Relaxed structures: Fm-3m NaBr(100) on C2/m Ga2O3(100)

2 cells of NaBr(100) on 2 of Ga2O3(100), with [010] along [001]; the film is strained by +3.2% and −1.4% in the plane and −0.1% along its normal. The learned potential PET-MAD placed the film on the substrate, for up to three pairs of terminations. DFT then relaxed up to 6 Å on each side of the interface, with the rest of the substrate held and the rest of the film rigid, and the same atoms of each slab alone.

The interface (14 Br, 32 Ga, 14 Na and 48 O atoms), relaxed in r2SCAN+rVV10:
108
Lattice="0 5.807 0 -6.0793 0 0 0 0 56" pbc="T T F"
O -4.562 1.219 6.789
O -1.522 1.219 6.789
O -4.56 4.522 6.807
O -1.52 4.522 6.807
Ga -3.042 5.777 7.066
Ga -0.002 5.777 7.066
Ga -4.56 2.866 7.667
Ga -1.52 2.866 7.667
O -3.04 2.854 8.729
O 0 2.854 8.729
O -3.04 5.8 8.957
O 0 5.8 8.957
Ga -4.559 5.769 9.971
Ga -1.52 5.769 9.971
Ga -3.042 2.958 10.677
Ga -0.002 2.958 10.677
O -4.561 4.153 10.812
O -1.522 4.153 10.812
O -4.561 1.573 10.882
O -1.521 1.573 10.882
O -3.04 2.749 12.701
O 0 2.749 12.701
O -3.04 0.141 12.789
O 0 0.141 12.789
Ga -4.559 1.353 12.869
Ga -1.52 1.353 12.869
Ga -3.04 4.341 13.676
Ga 0 4.341 13.676
O -4.559 4.299 14.715
O -1.52 4.299 14.715
O -4.559 1.485 14.799
O -1.52 1.485 14.799
Ga -3.04 1.442 15.838
Ga 0 1.442 15.838
Ga -4.559 4.431 16.646
Ga -1.52 4.431 16.646
O -3.04 5.643 16.726
O 0 5.643 16.726
O -3.04 3.035 16.814
O 0 3.035 16.814
O -4.559 4.206 18.642
O -1.52 4.206 18.642
O -4.559 1.599 18.73
O -1.52 1.599 18.73
Ga -3.04 2.811 18.81
Ga 0 2.811 18.81
Ga -4.559 5.799 19.618
Ga -1.52 5.799 19.618
O -3.04 2.943 20.741
O 0 2.943 20.741
O -3.04 5.756 20.657
O 0 5.756 20.657
Ga -4.559 2.9 21.779
Ga -1.52 2.9 21.779
Ga -3.04 0.081 22.587
Ga 0 0.081 22.587
O -4.559 1.293 22.667
O -1.52 1.293 22.667
O -4.559 4.492 22.755
O -1.52 4.492 22.755
O -3.034 3.082 24.647
O -0.005 3.082 24.647
O -3.035 5.665 24.576
O -0.005 5.665 24.576
Ga -4.559 4.275 24.758
Ga -1.52 4.282 24.764
Ga -3.02 1.468 25.494
Ga -0.019 1.468 25.494
O -4.559 1.435 26.479
O -1.52 1.436 26.544
O -4.559 4.383 26.697
O -1.52 4.384 26.714
Ga -6.072 4.37 27.757
Ga -3.047 4.37 27.757
Ga -4.559 1.46 28.342
Ga -1.52 1.459 28.474
O -6.067 2.724 28.631
O -3.052 2.723 28.631
O -6.066 0.2 28.651
O -3.053 0.2 28.651
Br -1.518 1.456 31.438
Na -1.517 4.359 31.419
Br -4.557 4.346 31.556
Na -4.556 1.44 31.676
Na -4.558 4.35 34.448
Br -1.518 4.354 34.432
Br -4.558 1.447 34.516
Na -1.517 1.451 34.456
Na -4.559 1.449 37.408
Br -1.52 1.449 37.408
Br -4.559 4.353 37.408
Na -1.52 4.353 37.408
Br -4.559 1.449 40.351
Na -1.52 1.449 40.351
Na -4.559 4.353 40.351
Br -1.52 4.353 40.351
Na -4.559 1.449 43.293
Br -1.52 1.449 43.293
Br -4.559 4.353 43.293
Na -1.52 4.353 43.293
Br -4.558 1.45 46.221
Br -1.519 4.354 46.221
Na -1.506 1.455 46.256
Na -4.545 4.359 46.256
Na -4.553 1.45 49.112
Na -1.513 4.354 49.112
Br -1.515 1.449 49.239
Br -4.554 4.352 49.239

The strained slab of Fm-3m NaBr(100) alone (14 Br and 14 Na atoms), relaxed in r2SCAN+rVV10:
28
Lattice="0 5.807 0 -6.0793 0 0 0 0 32" pbc="T T F"
Br -1.503 1.451 7.111
Br -4.543 4.356 7.112
Na -4.533 1.447 7.239
Na -1.498 4.352 7.245
Na -1.53 1.448 10.088
Br -4.56 1.45 10.13
Na -4.566 4.348 10.091
Br -1.523 4.355 10.129
Na -4.565 1.452 13.057
Br -1.525 1.452 13.057
Br -4.565 4.355 13.057
Na -1.525 4.355 13.057
Br -4.565 1.452 16
Na -1.525 1.452 16
Na -4.565 4.355 16
Br -1.525 4.355 16
Na -4.565 1.452 18.942
Br -1.525 1.452 18.942
Br -4.565 4.355 18.942
Na -1.525 4.355 18.942
Br -4.564 1.452 21.87
Na -1.511 1.457 21.905
Na -4.55 4.361 21.905
Br -1.524 4.356 21.87
Na -4.558 1.453 24.761
Na -1.518 4.356 24.761
Br -1.52 1.451 24.889
Br -4.559 4.354 24.889
